Relaxed structures from a DFT study of gaseous CoCp; name: (cyclopentadienyl)cobalt

They can include metastable forms and fragments. An ion may have rearranged or come apart. Learned potentials proposed many of the starting structures.

The neutral form of CoCp (5 C, 1 Co and 5 H atoms, triplet), relaxed in ωB97X-D3(BJ):
11
pbc="F F F"
Co -0.111 -0.761 1.393
C -0.549 -0.857 -0.675
C 0.86 -0.72 -0.488
C 1.091 0.506 0.201
C -0.169 1.129 0.44
C -1.183 0.283 -0.103
H -1.046 -1.667 -1.19
H 1.619 -1.401 -0.846
H 2.057 0.909 0.471
H -0.325 2.091 0.907
H -2.244 0.488 -0.11

The cation of CoCp (5 C, 1 Co and 5 H atoms, charge +1, quartet), relaxed in ωB97X-D3(BJ):
11
pbc="F F F"
Co -0.16 -0.672 1.463
C -0.56 -0.854 -0.679
C 0.841 -0.761 -0.46
C 1.107 0.476 0.197
C -0.139 1.149 0.385
C -1.169 0.322 -0.157
H -1.076 -1.679 -1.149
H 1.577 -1.501 -0.742
H 2.081 0.847 0.484
H -0.276 2.122 0.836
H -2.225 0.552 -0.176
